Relaxed crystal structures

Cs2PuCl6 (P-3m1), relaxed in r2SCAN+rVV10:
{"group": "P-3m1", "cell": {"a": 7.413, "c": 5.943}, "sites": [["Cs", "2d", "1/3", "2/3", 0.2638], ["Pu", "1a", 0, 0, 0], ["Cl", "6i", 0.1691, 0.8309, 0.7602]]}

Li2SeCl6 (P-31m), relaxed in r2SCAN+rVV10:
{"group": "P-31m", "cell": {"a": 6.17, "c": 5.623}, "sites": [["Li", "2d", "1/3", "2/3", 0.5], ["Se", "1a", 0, 0, 0], ["Cl", "6k", 0.3255, 0, 0.2413]]}

Li2SeCl6 (C2), relaxed in r2SCAN+rVV10:
{"group": "C2", "cell": {"a": 6.286, "b": 10.692, "c": 6.197, "beta": 109.05}, "sites": [["Se", "2a", 0, 0, 0], ["Li", "2a", 0, 0.3284, 0], ["Li", "2b", 0, 0.8398, 0.5], ["Cl", "4c", 0.7576, -0.007, 0.2331], ["Cl", "4c", 0.2245, 0.1624, 0.2441], ["Cl", "4c", 0.2318, 0.8431, 0.2425]]}

Li2SeCl6 (C2), relaxed in r2SCAN+rVV10:
{"group": "C2", "cell": {"a": 6.228, "b": 10.849, "c": 6.256, "beta": 108.51}, "sites": [["Se", "2a", 0, 0, 0], ["Li", "2a", 0, 0.3325, 0], ["Li", "2b", 0, 0.1382, 0.5], ["Cl", "4c", 0.7532, 0.0015, 0.2292], ["Cl", "4c", 0.2196, 0.1658, 0.2488], ["Cl", "4c", 0.2364, 0.85, 0.2333]]}

Li2SeCl6 (P312), relaxed in r2SCAN+rVV10:
{"group": "P312", "cell": {"a": 6.185, "c": 5.741}, "sites": [["Se", "1a", 0, 0, 0], ["Li", "1c", "1/3", "2/3", 0], ["Li", "1f", "2/3", "1/3", 0.5], ["Cl", "6l", 0.3155, -0.0097, 0.2418]]}

Li2SeCl6 (P1), relaxed in r2SCAN+rVV10:
{"group": "P1", "cell": {"a": 6.344, "b": 6.278, "c": 6.251, "alpha": 78.01, "beta": 110.98, "gamma": 119.7}, "sites": [["Se", "1a", 0, 0, 0], ["Li", "1a", 0.3465, 0.6732, 0.0211], ["Li", "1a", 0.7746, 0.3229, 0.3514], ["Cl", "1a", 0.7512, 0.9748, 0.2514], ["Cl", "1a", 0.2321, 0.0104, 0.7843], ["Cl", "1a", 0.388, 0.328, 0.2641], ["Cl", "1a", 0.1075, 0.6965, 0.2601], ["Cl", "1a", 0.9349, 0.3394, 0.7716], ["Cl", "1a", 0.6233, 0.7088, 0.7794]]}

MgBe2Cl6 (C2), relaxed in r2SCAN+rVV10:
{"group": "C2", "cell": {"a": 10.876, "b": 5.625, "c": 6.664, "beta": 89.32}, "sites": [["Mg", "2a", 0, 0.44, 0], ["Be", "4c", 0.2306, 0.7803, 0.3463], ["Cl", "4c", 0.1464, 0.1732, 0.8639], ["Cl", "4c", 0.0591, 0.6912, 0.2623], ["Cl", "4c", 0.2698, 0.643, 0.6222]]}
